Relaxed crystal structures

Cr3CN (Cmcm), relaxed in r2SCAN:
{"group": "Cmcm", "cell": {"a": 2.942, "b": 9.369, "c": 6.907}, "sites": [["Cr", "4c", 0, 0.0927, 0.25], ["Cr", "8f", 0, 0.3608, 0.0743], ["C", "4c", 0, 0.738, 0.25], ["N", "4a", 0, 0, 0]]}
